Relaxed structures from a DFT study of Sn(OtBu)4 adsorbed on bare Cu(111)

They can include metastable forms and reference structures, such as a clean host or a free molecule. Learned potentials proposed many of the starting structures, and made any amorphous part.

A slab (C16Cu108H36O4Sn), relaxed in rev-vdW-DF2 with the first 54 atoms held:
165
Lattice="13.2553 0 0 -6.6277 11.4794 0 0 0 30.399" pbc="T T F"
Cu 2.946 0 5.066
Cu 7.364 0 5.066
Cu 11.783 0 5.066
Cu 0.737 1.276 5.066
Cu 5.155 1.276 5.066
Cu 9.574 1.276 5.066
Cu -1.473 2.551 5.066
Cu 2.946 2.551 5.066
Cu 7.364 2.551 5.066
Cu 0.737 3.826 5.066
Cu 5.155 3.826 5.066
Cu 9.574 3.826 5.066
Cu -1.473 5.102 5.066
Cu 2.946 5.102 5.066
Cu 7.364 5.102 5.066
Cu -3.682 6.378 5.066
Cu 0.737 6.378 5.066
Cu 5.155 6.378 5.066
Cu -1.473 7.654 5.066
Cu 2.946 7.654 5.066
Cu 7.364 7.654 5.066
Cu -3.682 8.928 5.066
Cu 0.737 8.928 5.066
Cu 5.155 8.928 5.066
Cu -5.891 10.204 5.066
Cu -1.473 10.204 5.066
Cu 2.946 10.204 5.066
Cu 1.473 0 7.15
Cu 5.891 0 7.15
Cu 10.309 0 7.15
Cu -0.737 1.276 7.15
Cu 3.682 1.276 7.15
Cu 8.1 1.276 7.15
Cu 1.473 2.551 7.15
Cu 5.891 2.551 7.15
Cu 10.309 2.551 7.15
Cu -0.737 3.826 7.15
Cu 3.682 3.826 7.15
Cu 8.1 3.826 7.15
Cu -2.946 5.102 7.15
Cu 1.473 5.102 7.15
Cu 5.891 5.102 7.15
Cu -0.737 6.378 7.15
Cu 3.682 6.378 7.15
Cu 8.1 6.378 7.15
Cu -2.946 7.654 7.15
Cu 1.473 7.654 7.15
Cu 5.891 7.654 7.15
Cu -5.155 8.928 7.15
Cu -0.737 8.928 7.15
Cu 3.682 8.928 7.15
Cu -2.946 10.204 7.15
Cu 1.473 10.204 7.15
Cu 5.891 10.204 7.15
Cu 2.199 1.263 9.21
Cu 6.618 1.268 9.234
Cu 11.041 1.261 9.203
Cu 4.403 2.532 9.207
Cu 8.82 2.539 9.236
Cu 6.627 3.811 9.239
Cu 11.015 3.812 9.24
Cu -0.003 5.066 9.213
Cu 4.41 5.086 9.21
Cu 8.822 5.075 9.237
Cu 6.627 6.344 9.242
Cu 2.224 6.364 9.166
Cu -0.035 7.648 9.206
Cu 4.409 7.643 9.216
Cu 8.822 7.636 9.21
Cu 2.194 8.902 9.217
Cu 6.611 8.916 9.207
Cu -4.432 10.186 9.212
Cu -0.018 10.184 9.204
Cu 4.406 10.186 9.211
Cu -2.225 11.453 9.203
Cu 2.194 11.46 9.205
Cu 6.615 11.47 9.209
Cu 0.006 2.56 9.254
Cu 2.172 3.818 9.267
Cu -2.201 6.378 9.253
Cu -2.213 8.887 9.262
Cu 0.768 6.376 11.117
Cu 9.582 1.2 11.248
Cu 9.559 6.388 11.249
Cu 0.728 1.241 11.267
Cu 5.104 1.233 11.28
Cu 7.288 2.431 11.31
Cu 2.921 2.514 11.289
Cu 11.772 2.501 11.261
Cu 5.089 3.799 11.252
Cu 9.64 3.798 11.344
Cu -1.473 5.079 11.262
Cu 2.947 5.087 11.283
Cu 5.123 6.371 11.283
Cu 2.938 7.637 11.296
Cu 7.335 7.656 11.281
Cu -3.717 8.918 11.271
Cu 0.729 8.922 11.269
Cu 5.137 8.911 11.29
Cu -1.491 10.191 11.272
Cu 2.935 10.171 11.286
Cu 7.337 10.183 11.28
Cu 0.718 11.424 11.276
Cu 5.145 11.443 11.278
Cu -3.707 11.453 11.278
Cu 7.301 5.152 11.355
Cu 0.72 3.813 11.529
Cu -1.484 7.633 11.52
O 8.057 3.736 12.623
H -3.179 9.158 13.499
H 0.247 1.67 13.569
O 0.452 4.384 13.643
Sn 0.819 6.489 13.587
O -1.122 7.366 13.674
H 2.899 8.852 13.919
H -0.867 10.018 13.915
H 7.925 1.47 14.066
H 9.584 2.131 14.1
H 2.48 2.707 14.059
H 5.937 3.027 14.09
C 8.022 3.643 14.077
H 3.935 6.47 14.067
H -1.253 2.446 14.155
H 9.929 4.676 14.235
H 6.185 4.794 14.187
H -3.697 7.582 14.171
H 8.495 5.739 14.313
C -0.214 2.197 14.424
C -3.134 8.5 14.388
C 8.559 2.271 14.481
C 6.571 3.818 14.522
C 8.901 4.763 14.624
C -1.684 8.182 14.746
C 0.57 3.463 14.766
C -0.884 9.478 14.878
C 2.047 3.13 14.982
C 3.004 8.916 15.016
H 2.61 4.037 15.245
C 4.005 6.62 15.159
H -3.629 9.034 15.215
H 0.151 9.262 15.177
H 3.991 9.36 15.222
H -0.226 1.502 15.278
O 1.588 6.945 15.403
H 4.993 7.061 15.366
H 2.232 9.6 15.398
H 8.578 2.168 15.577
H 6.491 3.769 15.62
H 3.957 5.637 15.65
H -1.334 10.14 15.635
H 8.936 4.735 15.725
C 2.884 7.533 15.663
H 2.171 2.394 15.792
H -1.094 4.357 15.83
H -2.211 6.448 15.942
C -0.039 4.107 16.013
C -1.647 7.386 16.053
H 0.507 5.021 16.288
H -0.611 7.155 16.337
H 0.007 3.408 16.863
H -2.106 7.971 16.865
C 2.953 7.659 17.188
H 3.912 8.1 17.5
H 2.136 8.299 17.552
H 2.854 6.668 17.655

A slab (C16Cu108H36O4Sn), relaxed in vdW-DF2 with the first 54 atoms held:
165
Lattice="13.7917 0 0 -6.8958 11.9439 0 0 0 31.629" pbc="T T F"
Cu 3.065 0 5.271
Cu 7.662 0 5.271
Cu 12.259 0 5.271
Cu 0.766 1.327 5.271
Cu 5.363 1.327 5.271
Cu 9.961 1.327 5.271
Cu -1.533 2.655 5.271
Cu 3.065 2.655 5.271
Cu 7.662 2.655 5.271
Cu 0.767 3.981 5.271
Cu 5.363 3.981 5.271
Cu 9.961 3.981 5.271
Cu -1.533 5.308 5.271
Cu 3.065 5.308 5.271
Cu 7.662 5.308 5.271
Cu -3.831 6.636 5.271
Cu 0.766 6.636 5.271
Cu 5.363 6.636 5.271
Cu -1.533 7.963 5.271
Cu 3.065 7.963 5.271
Cu 7.662 7.963 5.271
Cu -3.831 9.289 5.271
Cu 0.767 9.289 5.271
Cu 5.363 9.289 5.271
Cu -6.13 10.617 5.271
Cu -1.533 10.617 5.271
Cu 3.065 10.617 5.271
Cu 1.533 0 7.439
Cu 6.13 0 7.439
Cu 10.726 0 7.439
Cu -0.766 1.327 7.439
Cu 3.831 1.327 7.439
Cu 8.428 1.327 7.439
Cu 1.533 2.655 7.439
Cu 6.13 2.655 7.439
Cu 10.726 2.655 7.439
Cu -0.766 3.981 7.439
Cu 3.831 3.981 7.439
Cu 8.428 3.981 7.439
Cu -3.065 5.308 7.439
Cu 1.533 5.308 7.439
Cu 6.13 5.308 7.439
Cu -0.767 6.636 7.439
Cu 3.831 6.636 7.439
Cu 8.428 6.636 7.439
Cu -3.065 7.963 7.439
Cu 1.533 7.963 7.439
Cu 6.13 7.963 7.439
Cu -5.363 9.289 7.439
Cu -0.767 9.289 7.439
Cu 3.831 9.289 7.439
Cu -3.065 10.617 7.439
Cu 1.533 10.617 7.439
Cu 6.13 10.617 7.439
Cu 2.301 6.612 9.547
Cu 2.287 1.303 9.577
Cu 6.886 1.318 9.619
Cu 11.485 1.3 9.561
Cu 4.578 2.623 9.571
Cu 9.169 2.637 9.624
Cu 0.006 2.659 9.624
Cu 2.252 3.957 9.637
Cu 6.897 3.955 9.626
Cu 11.45 3.956 9.609
Cu 0.004 5.267 9.599
Cu 4.587 5.284 9.567
Cu 9.174 5.267 9.619
Cu -2.289 6.629 9.617
Cu 6.899 6.586 9.621
Cu -0.037 7.933 9.602
Cu 4.594 7.944 9.57
Cu 9.176 7.938 9.571
Cu -2.298 9.229 9.641
Cu 2.28 9.26 9.577
Cu 6.876 9.27 9.574
Cu -4.614 10.59 9.578
Cu -0.028 10.589 9.566
Cu 4.579 10.588 9.58
Cu -2.318 11.906 9.57
Cu 2.274 11.913 9.57
Cu 6.878 11.925 9.573
Cu 0.81 6.622 11.625
Cu 9.973 1.214 11.688
Cu 0.752 1.264 11.715
Cu 5.295 1.263 11.743
Cu 12.241 2.575 11.697
Cu 5.271 3.936 11.692
Cu -1.539 5.274 11.693
Cu 3.065 5.267 11.719
Cu 5.319 6.621 11.736
Cu -3.838 6.658 11.687
Cu 3.074 7.95 11.713
Cu 7.629 7.965 11.742
Cu -3.87 9.274 11.725
Cu 0.756 9.285 11.704
Cu -1.558 10.585 11.732
Cu 7.633 10.582 11.741
Cu -3.862 11.901 11.743
Cu 0.741 11.868 11.741
Cu 5.352 11.884 11.737
Cu 7.557 2.483 11.811
Cu 3.027 2.596 11.751
Cu 10.067 3.942 11.826
Cu 7.571 5.391 11.841
Cu 5.345 9.261 11.754
Cu 3.052 10.566 11.755
Cu 0.733 3.911 12.041
Cu -1.555 7.935 12.08
O 8.39 3.899 13.095
H 0.186 1.697 14.204
Sn 0.774 6.58 14.219
H -3.248 9.369 14.211
O 0.371 4.441 14.256
O -1.168 7.584 14.314
C 8.381 3.861 14.581
H 3.97 6.575 14.642
H -0.906 10.258 14.631
H 8.478 1.681 14.665
H -1.348 2.457 14.67
H 10.064 2.476 14.666
H 6.341 3.088 14.674
H 6.445 4.859 14.708
H 10.209 5.047 14.719
H 8.715 6.003 14.75
H 2.937 8.967 14.751
H 2.395 2.786 14.856
H -3.757 7.824 14.916
C -0.335 2.223 15.009
C 9.038 2.543 15.037
C 6.916 3.936 15.056
C 9.18 5.074 15.09
C -3.183 8.733 15.098
C 0.414 3.509 15.407
C -1.716 8.396 15.429
C -0.892 9.693 15.568
C 1.887 3.189 15.737
C 4.057 6.6 15.732
C 3.062 8.929 15.838
H 0.144 9.465 15.822
H -0.403 1.542 15.862
H -3.642 9.276 15.93
H 5.049 6.996 15.974
H 9.064 2.491 16.129
H 6.869 3.918 16.149
H 2.408 4.091 16.06
H 3.997 5.575 16.106
O 1.621 6.928 16.081
H 4.044 9.351 16.071
H 9.208 5.084 16.184
H -1.326 4.413 16.348
H 2.299 9.562 16.296
C 2.951 7.479 16.36
H -1.305 10.33 16.357
H 1.951 2.448 16.54
C -0.297 4.157 16.612
H -2.225 6.641 16.612
C -1.664 7.57 16.732
H 0.225 5.058 16.935
H -0.635 7.333 17.003
H -0.324 3.458 17.453
H -2.112 8.138 17.553
C 3.067 7.456 17.9
H 4.033 7.854 18.222
H 2.97 6.433 18.269
H 2.274 8.06 18.345
